Relaxed surfaces of PdZnSb2F16 (P-1)

Miller indices refer to the conventional cell with roughly a = 5.1 Å, b = 5.2 Å, c = 10.8 Å, alpha = 103.0°, beta = 90.2°, gamma = 90.4°. A slab's termination, or an adsorbate's site, needn't be the most stable one. Unless it was free, the lattice is the bulk crystal's, which may come from another functional.

A (001) slab (16 F, 1 Pd, 2 Sb and 1 Zn atoms), relaxed in r2SCAN+rVV10:
20
Lattice="5.1186 0 0 -0.0346 5.1719 0 0 0 23.5094" pbc="T T F"
F 3.14 0.115 7.118
F 4.652 2.501 7.266
Sb 3.822 1.276 8.381
F 2.31 2.344 8.571
F 0.29 0.359 8.716
F 3.121 0.188 9.85
F 4.477 2.578 9.92
F 1.558 1.83 11.338
F 0.786 4.367 11.26
Zn 2.506 0.148 11.755
Pd 5.048 2.734 11.755
F 4.191 1.1 12.25
F 3.418 3.637 12.171
F 0.5 2.889 13.589
F 1.89 0.107 13.659
F 4.687 5.108 14.793
F 2.667 3.123 14.939
Sb 1.155 4.191 15.128
F 0.325 2.966 16.244
F 1.872 0.181 16.391

A (1-11) slab (48 F, 3 Pd, 6 Sb and 3 Zn atoms), relaxed in r2SCAN+rVV10 with the first 22 atoms held:
60
Lattice="7.2522 0 0 1.8996 10.7293 0 0 0 25.9601" pbc="T T F"
F 5.994 9.351 11.088
F 8.569 10.1 11.283
F 5.762 2.062 11.643
F 1.393 2.058 11.684
F 1.364 4.997 11.989
F 8.59 7.621 12.391
F 3.588 9.001 12.36
F 5.818 4.789 12.484
Sb 7.167 6.054 12.468
F 3.087 0.605 12.928
F 5.913 7.448 13.032
Pd 1.824 9.391 12.98
Zn 5.45 9.391 12.98
Sb 1.834 1.999 13.492
F 3.183 3.263 13.476
F 0.411 0.431 13.569
F 7.311 9.781 13.6
F 7.636 3.056 13.971
F 3.238 5.991 14.317
F 7.607 5.995 14.276
F 2.33 8.682 14.677
F 4.905 9.431 14.872
F 4.074 7.463 6.38
F 1.56 6.859 7.395
F 2.646 9.353 7.65
F 3.21 0.021 7.656
Sb 3.182 7.511 7.996
F 5.012 2.79 8.116
F 3.856 5.93 8.676
F 4.923 8.299 8.759
F 7.301 9.643 8.754
F 6.738 1.289 9.316
Pd 5.512 10.07 9.336
Zn 1.872 10.092 9.399
F 2.441 8.018 9.702
Sb 5.464 2.667 9.912
F 6.79 3.961 9.886
F 3.743 10.498 9.936
F 4.105 1.084 9.972
F 4.006 3.685 10.439
F 6.872 6.647 10.728
F 2.129 1.406 15.232
F 4.995 4.368 15.521
Sb 3.537 5.386 16.048
F 4.895 6.969 15.988
F 7.157 8.284 16.024
F 2.21 4.092 16.074
F 6.559 0.035 16.258
F 2.262 6.764 16.644
Zn 1.775 8.69 16.562
Pd 5.387 8.712 16.624
F 3.599 9.139 17.206
F 5.977 10.483 17.201
F 5.144 2.123 17.284
F 3.988 5.262 17.844
Sb 5.819 0.542 17.964
F 5.79 8.032 18.304
F 8.253 9.429 18.31
F 7.441 1.194 18.565
F 4.926 0.59 19.58

A (001) slab (32 F, 2 Pd, 4 Sb and 2 Zn atoms), relaxed in r2SCAN+rVV10 with the first 26 atoms held:
40
Lattice="5.1186 0 0 -0.0346 5.1719 0 0 0 34.0569" pbc="T T F"
F 0.782 4.369 11.258
F 1.566 1.834 11.368
Zn 2.506 0.148 11.755
Pd 5.048 2.734 11.755
F 3.41 3.633 12.141
F 4.194 1.098 12.252
F 0.452 2.902 13.603
F 1.89 0.103 13.655
F 2.674 3.083 14.852
F 4.725 5.11 14.856
Sb 1.19 4.171 15.129
F 0.371 2.943 16.256
F 1.994 0.135 16.369
F 2.946 2.894 17.687
F 4.569 0.086 17.801
Sb 3.715 4.029 18.928
F 0.181 3.09 19.201
F 2.231 5.118 19.205
F 3.05 2.926 20.402
F 4.488 0.127 20.454
F 0.746 1.931 21.805
F 1.495 4.568 21.916
Pd 5.011 0.295 22.302
Zn 2.435 2.881 22.302
F 3.374 1.194 22.689
F 4.123 3.831 22.799
F 3.145 0.107 7.121
F 4.666 2.487 7.259
Sb 3.834 1.268 8.38
F 2.328 2.345 8.575
F 0.298 0.343 8.713
F 3.128 0.188 9.852
F 4.51 2.567 9.911
F 0.43 0.462 24.146
F 1.812 2.84 24.205
F 4.643 2.686 25.344
F 2.612 0.684 25.482
Sb 1.106 1.76 25.676
F 0.274 0.542 26.798
F 1.795 2.922 26.936
